Relaxed structures: amorphous SiO2/HfO2 with an oxide layer of 75% Ba and 25% Sm

Each slab has the added oxide between SiO2 below and HfO2 above. Learned potentials melted, quenched and relaxed it. DFT then relaxed only its middle, for up to 12 steps.

A slab (Ba6Hf24O105Si24Sm2), relaxed in r2SCAN:
161
Lattice="10.5 0 0 0 10.5 0 0 0 30" pbc="T T F"
O 5.676 0.878 5.356
O 5.989 3.707 5.488
O 4.788 8.552 5.572
O 7.83 5.786 5.764
O 5.156 6.067 6.119
Si 5.959 2.256 6.238
O -0.001 6.681 6.211
Si 5.198 10.013 6.175
Si 6.423 5.077 6.264
O 2.629 6.923 6.25
Si 4.192 7.309 6.478
O 2.158 2.069 6.632
O 1.403 4.589 6.628
Si 8.938 6.659 6.618
O 8.448 8.192 6.612
O 8.978 0.225 6.846
O 3.774 10.405 6.844
O 7.445 2.252 6.862
Si 1.363 6.176 6.951
O 10.113 2.678 7.154
O 6.44 9.789 7.196
O 4.737 2.256 7.338
Si 1.163 3.161 7.314
Si 3.377 1.341 7.428
Si 8.029 9.513 7.404
Si 8.837 1.728 7.459
O 6.666 4.734 7.858
O 8.926 6.031 8.129
O 4.245 7.67 8.076
O 1.363 6.406 8.579
O 6.693 7.176 8.699
Si 7.486 5.762 8.812
O 2.813 1.052 8.925
O 1.645 3.34 8.87
O 8.263 9.516 9.014
O 8.643 1.626 9.066
Si 5.213 7.354 9.316
Si 8.452 0.251 10.009
Si 1.723 7.223 9.975
O 5.451 8.847 9.986
Si 1.961 2.062 10.05
O 5.169 6.004 10.229
O 7.821 5.36 10.32
O 3.196 7.639 10.335
O 0.71 8.526 10.272
Ba 5.683 3.533 10.438
O 1.635 0.55 10.838
O 3.266 2.653 10.893
O 7.148 0.122 11.049
O 9.63 0.007 11.09
O 0.71 2.749 11.122
O 1.366 6.136 11.178
Si 0.682 9.859 11.202
Si 6.294 9.184 11.268
Si 7.901 6.399 11.607
O 7.323 7.922 11.557
O 9.44 6.485 12
Si 3.593 2.656 12.506
Si 0.404 6.019 12.452
Ba 4.008 6.561 12.475
O 5.236 9.3 12.508
O 7.103 5.483 12.643
O 4.609 1.393 12.669
Si 0.756 2.97 12.704
O 4.356 4.029 12.721
O 0.778 9.552 12.822
O 0.702 4.565 13.068
O 2.197 2.437 13.341
Si 5.05 0.084 13.556
Sm 8.709 0.356 13.598
O 10.104 2.297 13.645
O 0.855 7.045 13.647
O 6.586 0.293 14.011
Si 7.539 4.987 14.15
Si 0.381 8.575 14.127
O 7.316 3.386 14.223
O 9.299 8.839 14.328
O 9.084 5.122 14.666
O 4.105 10.491 14.827
O 6.607 6.029 14.98
Hf 9.16 3.137 15.464
O 1.175 8.821 15.484
O 8.615 1.246 15.652
Ba 1.855 0.78 15.955
Ba 5.996 1.764 16.037
Ba 0.877 5.958 16.342
O 4.557 4.104 16.47
O 0.26 3.277 16.642
Hf 5.881 5.448 16.706
O 7.595 3.961 16.774
Ba 7.975 8.801 17.267
O 5.378 7.25 17.49
O 9.972 7.344 18.121
O 5.67 9.996 18.215
O 2.321 2.074 18.285
O 2.462 7.371 18.313
O 2.549 9.905 18.349
O 9.998 10.083 18.304
O 2.214 4.737 18.453
O 9.578 4.788 18.525
O 6.089 4.888 18.645
Hf 4.194 8.59 18.586
Sm 4.153 3.435 18.694
O 6.395 2.177 18.786
Hf 0.672 3.336 18.793
Hf 7.825 3.638 18.756
Hf 0.866 8.627 18.801
O 9.226 2.241 18.927
O 7.726 7.217 19.762
Hf 5.88 0.573 19.925
Hf 2.512 0.78 19.945
Hf 9.533 6.201 19.94
Hf 9.651 0.609 19.982
Hf 2.474 6.029 19.997
Hf 6.073 6.203 20.137
O 4.353 7.246 20.07
O 4.217 1.79 20.191
O 0.805 1.9 20.263
O 0.782 7.251 20.322
O 4.236 9.795 20.407
O 7.771 10.337 20.373
O 0.749 4.684 20.483
O 7.79 4.698 20.515
O 4.172 4.772 20.495
O 0.833 9.868 20.483
O 2.512 0.606 22.13
O 6.012 0.61 22.13
O 9.505 0.611 22.131
O 2.513 5.856 22.129
O 6.011 5.859 22.129
O 9.504 5.86 22.13
O 2.517 3.33 22.321
O 6.017 3.333 22.326
O 9.516 3.335 22.327
O 2.518 8.581 22.322
O 6.018 8.584 22.327
O 9.515 8.585 22.327
Hf 0.767 4.447 22.613
Hf 4.266 4.448 22.613
Hf 7.765 4.45 22.616
Hf 0.767 9.697 22.614
Hf 4.268 9.697 22.615
Hf 7.765 9.7 22.618
Hf 2.517 1.861 23.713
Hf 6.016 1.862 23.716
Hf 9.515 1.864 23.716
Hf 2.517 7.11 23.712
Hf 6.017 7.11 23.715
Hf 9.515 7.113 23.715
O 0.763 0.568 24.083
O 4.267 0.568 24.086
O 7.762 0.571 24.09
O 0.769 3.009 24.14
O 4.264 3.009 24.14
O 7.768 3.012 24.142
O 0.763 5.818 24.081
O 4.266 5.817 24.085
O 7.761 5.82 24.088
O 0.769 8.258 24.139
O 4.266 8.259 24.141
O 7.768 8.262 24.142

A slab (Ba6Hf24O105Si24Sm2), relaxed in r2SCAN:
161
Lattice="10.5 0 0 0 10.5 0 0 0 30" pbc="T T F"
O 1.223 1.496 5.494
O 0.797 4.043 5.487
O 8.543 4.627 5.463
O 10.306 6.548 5.485
O 5.775 4.204 5.724
O 3.434 2.932 5.778
O 0.224 9.252 5.823
Si 10.056 5 5.967
Si 1.808 2.898 6.103
Si 1.114 0.074 6.275
Si 7.151 4.893 6.287
O 6.842 6.506 6.319
O 2.092 7.518 6.315
O 2.669 10.062 6.329
Si 0.482 7.724 6.367
O 4.549 8.046 6.625
Si 4.738 3.371 6.681
Si 3.081 8.616 6.963
Si 5.918 7.465 7.256
O 5.706 2.26 7.451
O 0.391 0.531 7.644
O 10.038 4.964 7.598
O 1.788 3.089 7.74
O 7.397 4.171 7.734
O 6.677 8.809 7.738
O 8.363 1.619 7.829
O 4.088 4.281 7.877
O 0.072 7.45 7.943
Si 7.131 2.637 8.218
Si 9.507 0.617 8.451
O 5.611 6.534 8.548
O 2.691 8.867 8.528
Si 2.647 4.184 8.613
O 1.87 5.605 8.602
Si 0.286 5.98 8.623
O 8.942 9.605 8.556
Si 7.537 9.067 9.084
O 6.825 2.448 9.799
O 9.86 1.272 9.95
O 10.089 5.759 10.02
O 7.82 7.771 10.028
O 6.893 10.255 10.001
O 2.583 3.601 10.143
Si 2.706 8.929 10.092
O 3.778 9.918 10.747
Si 6.832 1.151 10.757
O 1.581 8.403 10.993
O 5.942 6.117 11.226
Si 7.283 6.984 11.319
Si 9.61 1.867 11.447
Si 9.771 5.183 11.456
Si 3.142 3.263 11.602
O 9.644 3.553 11.563
O 5.538 1.116 11.731
O 4.673 3.808 11.717
O 8.033 1.493 11.803
O 3.341 6.03 11.751
O 3.056 1.681 11.934
O 8.408 5.928 11.936
Si 4.096 0.426 12.004
Si 4.833 5.425 12.138
O 0.487 5.702 12.402
O 7.014 8.172 12.404
O 10.474 1.286 12.65
O 2.288 3.996 12.837
Si 2.09 5.688 12.768
Ba 1.006 9.022 13.398
O 4.026 10.236 13.442
Ba 6.458 2.912 13.67
O 5.227 5.339 13.688
Si 7.234 8.816 13.846
O 2.224 6.676 13.984
O 6.945 10.412 14.035
O 8.781 8.606 14.347
Ba 0.431 2.863 14.624
O 6.159 8.225 14.948
Hf 5.127 10.162 15.272
Sm 8.916 0.032 15.645
O 0.631 0.296 15.571
O 5.197 1.674 15.616
O 8.136 2.172 15.71
Ba 4.126 6.55 15.717
O 3.606 9.356 16.236
O 2.084 4.812 16.316
Ba 8.37 6.961 16.372
O 0.833 7.229 16.414
O 9.951 4.861 16.689
Si 0.873 5.689 16.89
O 6.494 10.297 16.899
Hf 6.716 2.087 17.08
O 5.812 3.918 17.082
Ba 3.195 2.782 17.243
Sm 1.53 9.275 17.182
O 9.517 9.148 17.313
O 4.927 6.346 18.407
O 5.154 1.432 18.544
O 7.879 3.308 18.541
O 0.783 3.017 18.615
O 0.745 5.766 18.574
O 7.947 0.816 18.683
O 7.987 5.843 18.718
O 0.71 0.187 18.851
Hf 9.687 4.355 18.895
Hf 6.037 4.706 18.946
Hf 6.08 10.1 18.936
O 2.321 7.977 19.207
Hf 9.365 9.827 19.16
O 4.176 3.839 19.373
O 7.527 8.725 19.391
O 4.715 9.017 19.736
Hf 4.207 7.17 20.042
Hf 0.797 1.751 20.139
Hf 1.028 6.924 20.231
O 9.9 8.211 20.2
Hf 7.919 2.113 20.33
Hf 8.07 7.033 20.32
Hf 4.601 2.211 20.366
O 9.648 3.125 20.504
O 2.734 1.358 20.579
O 6.345 3.368 20.583
O 9.706 5.737 20.702
O 6.172 6.186 20.701
O 9.573 0.626 20.799
O 6.245 0.705 20.758
O 2.701 5.978 20.846
O 0.942 1.892 22.426
O 4.449 1.889 22.421
O 7.954 1.889 22.421
O 0.952 7.144 22.435
O 4.458 7.144 22.426
O 7.953 7.142 22.43
O 0.95 4.618 22.624
O 4.453 4.615 22.612
O 7.952 4.614 22.621
O 0.948 9.864 22.627
O 4.449 9.864 22.62
O 7.952 9.861 22.622
Hf 2.699 0.481 22.909
Hf 6.201 0.477 22.903
Hf 9.698 0.481 22.91
Hf 2.703 5.734 22.91
Hf 6.203 5.733 22.909
Hf 9.7 5.734 22.916
Hf 0.949 3.146 24.011
Hf 4.451 3.146 24.003
Hf 7.949 3.141 24.007
Hf 0.95 8.397 24.02
Hf 4.451 8.395 24.013
Hf 7.95 8.394 24.017
O 6.201 1.85 24.372
O 2.698 1.854 24.377
O 9.696 1.851 24.384
O 2.704 4.294 24.432
O 6.197 4.292 24.433
O 9.698 4.293 24.44
O 2.709 7.102 24.385
O 6.201 7.1 24.386
O 9.699 7.101 24.392
O 2.7 9.546 24.441
O 6.2 9.543 24.436
O 9.698 9.545 24.445

A slab (Ba6Hf24O105Si24Sm2), relaxed in r2SCAN:
161
Lattice="10.5 0 0 0 10.5 0 0 0 30" pbc="T T F"
O 5.078 5.465 5.546
O 4.267 8.167 5.492
O 4.216 2.88 5.62
O 3.462 0.288 5.735
O 9.48 2.924 5.932
O 1.594 2.156 6.014
O 6.843 3.628 5.984
O 1.657 8.867 6.131
Si 5.261 3.991 6.245
Si 5.203 6.975 6.171
Si 3.259 9.254 6.242
Si 3.172 1.799 6.291
O 6.788 7.422 6.274
O 10.28 0.239 6.367
O 8.656 5.58 6.455
O 9.494 8.159 6.503
Si 0.085 1.847 6.563
Si 8.335 3.964 6.559
Si 8.275 7.118 6.935
Si 0.212 9.227 6.854
O 4.516 6.729 7.611
O 3.715 9.208 7.813
O 3.427 1.845 7.902
O 4.916 3.97 7.858
O 8.313 3.641 8.14
O 0.013 2.103 8.165
O 0.502 9.185 8.473
O 8.092 7.309 8.556
Si 3.869 7.798 8.611
Si 4.4 2.756 8.831
Si 9.313 2.744 9.033
O 2.362 7.375 9.039
O 5.733 1.923 9.226
O 8.304 1.616 9.71
Si 1.152 8.296 9.653
Ba 6.387 5.236 9.787
O 4.845 7.781 9.901
O 3.651 3.524 10.004
O 10.467 7.287 10.077
Si 8.834 7.38 10.125
O 9.836 3.648 10.202
Si 6.829 1.465 10.357
O 8.453 8.821 10.739
O 1.629 9.355 10.777
O 6.565 0.008 10.901
O 2.689 1.321 10.948
O 8.251 6.208 11.009
Si 2.966 2.875 11.347
Si 4.844 7.499 11.591
Si 1.823 0.158 11.721
O 6.615 2.476 11.655
O 5.234 5.926 11.793
Si 7.36 9.391 11.829
O 1.746 3.687 11.926
O 6.193 8.294 12.12
O 0.422 0.745 12.233
Sm 10.203 2.893 12.189
O 3.462 7.807 12.255
O 4.148 3.045 12.441
Si 5.54 2.392 12.915
O 2.657 10.319 13.088
O 8.064 9.855 13.173
O 5.176 0.886 13.408
Ba 3.082 5.611 13.48
Ba 7.384 6.04 13.661
O 9.532 4.045 13.884
Si 3.8 0.322 14.123
O 6.094 3.312 14.1
Ba 10.401 9.733 14.43
O 5.137 6.893 14.723
O 3.147 1.495 15.011
O 4.303 9.555 14.982
O 7.945 1.939 15.284
O 3.757 4.1 15.492
O 8.422 7.678 15.477
Si 4.312 7.992 15.528
Si 6.723 2.943 15.598
Hf 9.497 3.293 15.704
O 2.782 7.424 15.729
O 1.233 3.189 15.779
Si 2.832 2.891 15.884
O 10.227 1.237 15.978
O 7.518 4.296 16.017
Ba 7.164 10.01 15.974
O 10.241 5.87 16.457
O 5.693 2.296 16.663
Si 9.308 7.19 16.711
O 5.181 8.206 16.92
O 0.005 8.352 16.92
Hf 1.596 6.606 17.243
Ba 5.202 5.393 17.256
O 2.881 2.298 17.467
Hf 0.8 1.819 17.557
O 9.864 3.269 17.739
O 2.36 5.003 17.867
O 8.533 7.306 18.189
O 6.086 0.007 18.293
O 0.981 0.025 18.443
O 3.18 7.576 18.441
Hf 4.862 1.642 18.479
O 8.74 10.363 18.475
O 3.598 0.025 18.559
Hf 4.763 8.912 18.78
Hf 10.162 9 18.928
O 7.619 3.628 18.977
O 4.781 3.615 19.079
O 0.66 6.963 19.054
O 0.804 2.425 19.606
Hf 9.43 3.459 19.71
Sm 2.623 3.784 19.766
O 6.212 5.779 19.945
Hf 7.469 0.092 19.965
O 6.382 8.646 19.954
Hf 2.243 0.158 20.107
O 6.122 1.69 20.142
Hf 7.703 7.026 20.096
Hf 2.241 7.337 20.208
Hf 6.323 3.78 20.357
O 3.452 1.765 20.524
O 1.016 9.051 20.468
O 8.783 1.813 20.621
O 8.976 5.353 20.591
O 8.832 8.845 20.577
O 3.566 8.987 20.59
O 3.312 5.657 20.667
O 2.289 0.172 22.246
O 7.539 0.17 22.246
O 2.289 3.67 22.247
O 7.537 3.672 22.248
O 2.289 7.172 22.245
O 7.54 7.167 22.245
O 4.817 0.172 22.447
O 10.069 0.168 22.446
O 4.817 3.674 22.446
O 10.067 3.666 22.447
O 4.818 7.172 22.444
O 10.068 7.169 22.443
Hf 3.707 1.922 22.73
Hf 8.956 1.917 22.732
Hf 3.706 5.423 22.731
Hf 8.957 5.418 22.73
Hf 3.706 8.921 22.731
Hf 8.957 8.92 22.73
Hf 1.045 0.167 23.833
Hf 6.292 0.17 23.833
Hf 1.043 3.666 23.833
Hf 6.292 3.671 23.834
Hf 1.042 7.167 23.832
Hf 6.294 7.17 23.832
O 2.34 1.919 24.204
O 7.587 1.919 24.202
O 2.341 5.421 24.204
O 7.591 5.423 24.205
O 2.34 8.919 24.204
O 7.589 8.922 24.202
O 5.146 1.924 24.259
O 10.399 1.917 24.258
O 5.149 5.424 24.258
O 10.4 5.418 24.255
O 5.149 8.92 24.257
O 10.399 8.918 24.257

A slab (Ba6Hf24O105Si24Sm2), relaxed in r2SCAN:
161
Lattice="10.5 0 0 0 10.5 0 0 0 29" pbc="T T F"
O 6.141 0.869 5.042
O 5.346 5.989 5.221
O 4.824 8.987 5.163
O 8.602 1.873 5.329
O 6.362 3.542 5.269
O 3.577 0.885 5.663
Si 7.016 2.098 5.669
Si 4.957 0.007 5.77
O 0.947 1.643 5.803
O 10.083 3.88 5.792
Si 5.143 7.518 5.83
O 1.465 5.712 5.897
O 9.335 6.486 5.853
Si 9.977 2.309 6.138
Si 5.979 4.816 6.199
Si 10.425 5.354 6.349
O 6.708 7.78 6.311
Si 2.174 0.802 6.483
O 1.809 9.721 6.455
Si 7.979 6.825 6.729
O 3.753 7.246 6.693
O 7.331 5.355 6.918
Si 2.366 6.455 7.047
O 6.782 2.084 7.282
O 5.356 10.391 7.368
O 5.014 4.557 7.479
O 1.222 7.476 7.593
O 9.706 1.882 7.684
Si 1.21 9.049 7.802
O 10.347 5.186 7.964
O 8.545 7.534 8.048
Si 6.513 0.741 8.139
O 2.41 1.189 8.079
O 10.334 9.829 8.078
O 2.702 5.34 8.174
O 7.905 10.429 8.158
Si 9.359 0.531 8.519
Si 4.13 4.897 8.795
O 2.085 9.35 9.134
O 4.826 6.245 9.376
Si 2.456 0.383 9.499
Si 10.283 4.866 9.532
O 6.158 0.89 9.697
Si 8.656 7.365 9.668
O 9.291 3.682 10.003
O 3.798 3.901 10.03
O 9.285 1.049 10.053
O 9.72 6.239 10.144
O 5.5 8.727 10.079
O 3.852 0.334 10.219
O 1.194 4.479 10.185
O 7.242 6.738 10.197
Si 5.686 7.152 10.383
O 9.02 8.676 10.506
O 1.528 1.156 10.553
Si 5.312 10.269 10.575
Si 9.166 2.374 10.986
Si 2.53 4.355 11.036
O 2.878 5.747 11.74
O 7.871 2.593 11.892
O 5.381 6.655 11.893
O 5.499 0.019 12.108
Si 1.453 1.738 12.072
O 10.404 2.301 12.105
O 2.416 3.127 12.092
Si 9.316 8.823 12.155
O 0.143 9.688 12.449
Ba 5.307 2.472 12.45
Ba 7.846 5.234 12.7
Si 3.967 6.422 12.798
O 9.587 7.326 12.792
O 8.034 9.433 12.896
O 3.548 7.933 13.162
O 1.993 0.957 13.351
O 4.37 5.294 13.864
Sm 1.742 9.143 13.964
Ba 8.891 1.011 14.112
Ba 5.814 9.289 14.192
O 6.056 1.458 14.574
O 9.816 5.293 14.658
O 7.362 7.076 14.655
Hf 9.286 7.178 14.822
O 7.069 3.978 15.196
O 2.082 7.129 15.306
O 10.156 8.988 15.338
Ba 1.91 3.634 15.502
O 10.096 2.363 15.838
Ba 5.53 5.973 16.115
Hf 6.061 2.566 16.196
O 2.928 9.46 16.229
Sm 8.977 4.352 16.456
Si 2.501 7.903 16.639
O 8.754 0.287 17.048
O 9.074 6.948 16.966
O 5.431 0.773 17.072
O 4.471 3.467 17.143
O 1.897 1.366 17.151
Hf 9.633 8.964 17.314
O 3.808 7.353 17.489
Hf 10.47 1.558 17.644
O 7.564 2.478 17.574
O 1.139 7.885 17.576
O 0.425 3.702 17.745
Hf 3.507 0.362 17.89
O 7.406 5.153 17.939
Hf 6.945 0.233 18.339
O 7.815 8.776 18.297
O 0.184 10.099 18.624
Hf 8.09 6.773 18.93
O 5.315 9.678 18.852
O 2.859 9.516 19.173
Hf 4.122 3.472 19.271
Hf 7.609 3.476 19.404
Hf 4.431 8.004 19.381
O 3.384 1.656 19.466
O 2.478 4.433 19.521
Hf 1.162 8.489 19.509
O 9.884 2.22 19.617
O 9.211 4.902 19.638
Hf 0.504 4.029 19.676
O 9.877 7.401 19.731
O 6.638 1.555 19.806
O 5.891 4.207 19.769
O 6.184 7.025 19.766
O 2.651 7.122 19.958
O 0.97 3.024 21.509
O 4.463 3.027 21.507
O 7.971 3.024 21.505
O 0.968 8.273 21.503
O 4.463 8.276 21.503
O 7.971 8.274 21.501
O 0.973 0.497 21.698
O 4.471 0.501 21.697
O 7.973 0.499 21.699
O 0.974 5.746 21.699
O 4.471 5.75 21.698
O 7.973 5.748 21.693
Hf 2.721 1.618 21.991
Hf 6.223 1.616 21.989
Hf 9.723 1.615 21.991
Hf 2.721 6.867 21.99
Hf 6.223 6.866 21.985
Hf 9.724 6.865 21.986
Hf 0.973 4.28 23.092
Hf 4.471 4.283 23.09
Hf 7.974 4.282 23.086
Hf 0.972 9.529 23.088
Hf 4.471 9.532 23.088
Hf 7.972 9.528 23.086
O 2.723 0.182 23.517
O 6.222 0.18 23.516
O 9.723 0.178 23.518
O 2.721 2.991 23.463
O 6.221 2.991 23.457
O 9.722 2.988 23.461
O 2.724 5.433 23.519
O 6.225 5.431 23.513
O 9.721 5.431 23.515
O 2.719 8.24 23.459
O 6.222 8.24 23.453
O 9.721 8.237 23.456

A slab (Ba6Hf24O105Si24Sm2), relaxed in r2SCAN:
161
Lattice="10.5 0 0 0 10.5 0 0 0 29" pbc="T T F"
O 1.266 4.502 5.03
O 0.423 7.21 5.138
O 9.204 5.132 5.207
O 2.024 1.841 5.355
O 6.231 4.824 5.395
O 1.295 9.807 5.423
O 7.524 7.031 5.463
O 6.347 9.361 5.544
Si 0.225 5.643 5.594
O 9.134 9.117 5.578
O 3.734 3.728 5.739
Si 7.704 5.474 5.801
Si 2.143 3.384 5.859
Si 0.193 8.676 5.863
O 3.873 10.435 5.947
Si 7.675 8.526 6.025
Si 2.305 0.413 6.089
Si 4.957 4.532 6.423
Si 5.14 9.681 6.62
O 4.251 5.845 7.061
O 0.579 5.734 7.188
O 7.866 5.01 7.35
O 1.551 3.405 7.401
O 4.654 8.32 7.359
O 0.396 8.59 7.455
O 5.615 3.677 7.64
O 2.048 0.667 7.672
O 7.579 8.41 7.65
O 5.914 10.472 7.821
O 7.849 2.363 8.089
Si 4.088 7.032 8.149
Si 7.139 3.821 8.169
Si 1.022 4.642 8.312
O 2.556 7.418 8.499
Si 7.001 9.549 8.645
Si 1.189 8.236 8.803
O 8.304 10.412 8.964
Si 1.376 0.728 9.14
O 10.357 1.411 9.116
Si 8.723 1.444 9.153
O 10.23 4.35 9.32
O 2.292 4.88 9.354
O 5.06 6.823 9.391
O 1.398 9.675 9.601
O 6.856 4.21 9.704
O 0.41 7.37 9.888
O 6.405 8.981 10.025
O 2.323 1.533 10.164
O 8.022 1.765 10.594
O 4.87 2.352 10.562
Si 5.683 7.633 10.605
Si 5.643 3.801 10.723
O 4.458 4.852 10.827
Si 10.078 4.677 10.923
Si 2.708 4.895 10.976
Si 3.386 2.018 11.313
O 9.062 5.841 11.391
O 6.733 6.77 11.41
O 1.005 5.063 11.521
O 4.614 8.261 11.642
O 2.752 3.443 11.842
O 9.502 3.423 11.791
O 2.858 6.357 11.789
Si 8.069 2.695 11.93
O 6.666 3.618 12.032
Sm 0.639 7.498 12.126
Ba 6.046 0.142 12.154
Si 8.05 6.7 12.341
O 3.725 1.058 12.521
Si 3.709 7.387 12.724
O 8.873 8.041 12.651
O 7.92 1.802 13.215
O 2.559 8.307 13.335
O 4.689 6.63 13.754
O 7.595 6.246 13.856
O 0.151 6.189 13.99
O 6.176 9.294 14.3
Ba 1.748 4.092 14.526
O 10.342 9.089 14.487
Ba 6.337 3.887 14.793
Hf 9.468 7.419 14.908
Hf 6.022 7.568 14.989
Ba 9.224 0.811 15.105
O 3.995 2.904 15.736
Ba 1.966 9.012 15.781
Ba 4.818 0.494 15.864
O 6.964 1.864 15.942
O 0.675 2.308 15.97
O 7.702 7.423 16.214
O 4.641 7.903 16.381
O 0.184 7.418 16.542
O 3.949 5.223 16.781
Si 3.954 3.647 17.167
O 2.085 0.457 17.772
O 9.58 0.47 17.87
Hf 0.653 2.018 17.898
O 6.119 5.572 17.92
O 5.97 10.485 17.906
O 9.33 3.026 17.963
O 2.556 3.399 18.024
Sm 7.436 1.714 18.104
O 9.297 5.665 18.108
Hf 4.318 6.859 18.078
O 5.162 3.167 18.207
Hf 7.635 6.875 18.208
O 2.224 6.359 18.357
Hf 0.294 7.084 18.478
O 8.963 8.181 18.921
O 6.035 7.813 19.037
O 3.707 8.681 18.966
O 0.837 8.767 19.364
Hf 2.386 10.102 19.53
O 0.673 3.344 19.619
Hf 9.307 4.236 19.571
Hf 5.998 4.456 19.629
Hf 2.169 4.709 19.601
Hf 5.615 9.69 19.592
Hf 9.526 9.963 19.592
O 7.515 3.202 19.83
O 7.596 0.186 20.036
O 4.144 5.472 19.955
O 0.621 0.682 20.121
O 7.606 5.748 20.084
O 0.475 5.787 20.127
O 4.12 0.516 20.158
O 5.854 4.549 21.754
O 2.35 4.558 21.751
O 9.35 4.553 21.751
O 2.345 9.804 21.751
O 5.851 9.8 21.756
O 9.342 9.803 21.754
O 2.348 7.08 21.936
O 5.847 7.074 21.944
O 9.345 7.078 21.941
O 2.35 1.828 21.952
O 5.851 1.825 21.959
O 9.348 1.828 21.955
Hf 0.597 0.714 22.24
Hf 4.098 0.714 22.247
Hf 7.599 0.711 22.247
Hf 0.597 5.963 22.229
Hf 4.096 5.961 22.234
Hf 7.597 5.959 22.234
Hf 2.351 3.3 23.337
Hf 5.852 3.296 23.341
Hf 9.352 3.299 23.339
Hf 2.347 8.544 23.33
Hf 5.848 8.541 23.334
Hf 9.346 8.542 23.333
O 0.599 4.588 23.702
O 4.098 4.587 23.706
O 7.602 4.586 23.709
O 0.593 9.833 23.705
O 4.093 9.832 23.709
O 7.596 9.83 23.714
O 0.602 2.148 23.768
O 4.1 2.148 23.773
O 7.602 2.146 23.775
O 0.598 7.393 23.756
O 4.095 7.392 23.76
O 7.597 7.39 23.761

A slab (Ba6Hf24O105Si24Sm2), relaxed in r2SCAN:
161
Lattice="10.5 0 0 0 10.5 0 0 0 30" pbc="T T F"
O 4.432 2.27 5.446
O 1.666 3.479 5.562
O 6.175 0.134 5.731
O 9.395 3.806 5.79
O 7.003 2.709 5.863
O 8.606 9.774 6.114
Si 5.783 1.675 6.173
Si 3.135 2.977 6.178
O 7.207 5.324 6.405
O 6.801 7.912 6.387
O 0.163 8.031 6.437
Si 0.353 3.848 6.514
Si 7.929 3.869 6.516
Si 7.053 9.508 6.557
O 0.58 0.2 6.671
O 3.737 4.37 6.744
O 2.503 6.864 6.89
Si 10.016 9.482 6.854
O 0.433 5.36 7.13
O 2.725 1.775 7.184
Si 6.63 6.561 7.292
Si 0.928 6.899 7.343
Si 3.577 5.791 7.489
O 5.041 6.431 7.581
Si 1.262 1.297 7.674
O 0.365 2.667 7.66
O 5.627 1.62 7.807
O 8.175 3.65 8.103
O 6.676 9.743 8.13
O 9.646 9.429 8.422
O 7.392 6.573 8.737
Si 6.426 0.661 8.865
O 2.892 5.455 8.921
O 0.65 7.372 8.899
O 1.536 0.612 9.102
O 7.923 1.244 9.127
Si 8.005 2.852 9.464
Si 10.262 8.499 9.617
O 5.561 0.377 10.17
O 6.575 3.202 10.168
Si 7.854 6.708 10.308
O 8.969 7.905 10.421
O 9.226 3.037 10.496
O 4.016 3.869 10.474
Si 3.176 5.258 10.467
Si 1.456 0.287 10.703
O 0.721 9.262 10.677
O 8.489 5.376 10.966
O 1.731 5.323 11.148
O 3.05 0.148 11.155
Si 5.363 3.432 11.231
O 4.095 6.409 11.182
O 6.597 7.056 11.262
Si 4.618 0.497 11.505
O 0.543 1.104 11.68
Si 9.037 4.066 11.785
O 4.996 2.051 12.001
Ba 8.664 0.508 12.069
Si 5.448 6.263 12.12
O 5.771 4.647 12.228
O 10.325 4.497 12.672
Si 1.405 4.975 12.707
O 5.123 10.054 12.663
O 8.178 3.202 12.829
O 2.352 3.679 12.981
Ba 3.206 8.464 13.374
O 5.177 6.827 13.572
O 1.663 6.178 13.721
O 2.762 1.266 14.23
Si 2.431 2.828 14.384
O 8.398 0.841 14.561
Ba 5.315 1.31 14.728
Sm 9.216 2.899 14.926
O 0.965 3.06 15.092
O 3.581 3.542 15.317
Ba 5.456 5.338 15.725
O 4.223 9.673 15.748
O 8.025 4.69 15.86
Ba 1.654 5.378 16.247
Ba 1.565 0.199 16.277
Sm 8.313 0.084 16.665
O 6.064 7.837 16.735
O 10.087 9.133 16.687
O 3.37 7.413 16.787
Si 4.584 8.519 16.769
O 9.851 1.704 16.904
O 6.696 1.896 16.87
O 9.783 6.313 17.064
Si 8.597 5.252 17.243
O 8.946 3.998 18.245
O 7.572 5.965 18.315
Hf 10.202 8.001 18.258
O 4.644 8.936 18.421
O 8.168 8.75 18.522
O 1.536 8.98 18.476
O 4.647 3.602 18.55
O 1.342 3.653 18.572
O 1.381 1.143 18.714
O 4.566 1.077 18.673
O 1.321 6.447 18.686
Hf 6.278 2.204 18.754
O 4.736 6.358 18.795
O 8.227 1.11 18.859
Hf 10.112 2.305 18.852
Hf 6.441 7.615 18.868
Hf 2.985 7.569 19.03
Hf 2.997 2.479 19.143
O 6.654 3.789 20.075
O 10.065 9.081 20.097
Hf 4.842 4.928 20.178
Hf 1.163 5.021 20.177
Hf 8.344 4.966 20.19
Hf 8.27 10.124 20.208
Hf 1.29 10.198 20.181
Hf 4.724 10.233 20.21
O 6.424 9.053 20.326
O 10 3.732 20.445
O 3.018 3.854 20.538
O 9.913 6.295 20.53
O 3.051 9.04 20.479
O 10.069 1.04 20.608
O 6.384 1.065 20.603
O 6.577 6.331 20.629
O 3.007 1.106 20.685
O 2.968 6.323 20.659
O 1.248 5.168 22.297
O 4.747 5.171 22.295
O 8.256 5.17 22.296
O 1.249 10.418 22.296
O 4.75 10.422 22.296
O 8.256 10.418 22.296
O 1.248 2.446 22.492
O 4.745 2.449 22.489
O 8.246 2.447 22.494
O 1.245 7.696 22.495
O 4.745 7.698 22.492
O 8.242 7.696 22.494
Hf 2.996 1.335 22.779
Hf 6.495 1.337 22.78
Hf 9.997 1.333 22.779
Hf 2.994 6.586 22.781
Hf 6.493 6.585 22.782
Hf 9.994 6.583 22.782
Hf 1.248 3.92 23.881
Hf 4.746 3.921 23.879
Hf 8.249 3.92 23.88
Hf 1.246 9.171 23.881
Hf 4.745 9.171 23.881
Hf 8.246 9.17 23.881
O 2.998 2.774 24.305
O 6.494 2.775 24.305
O 9.997 2.774 24.303
O 2.996 5.216 24.254
O 6.497 5.214 24.251
O 9.998 5.215 24.256
O 2.996 8.026 24.306
O 6.492 8.024 24.308
O 9.993 8.024 24.306
O 2.995 10.466 24.252
O 6.497 10.465 24.25
O 9.998 10.464 24.254
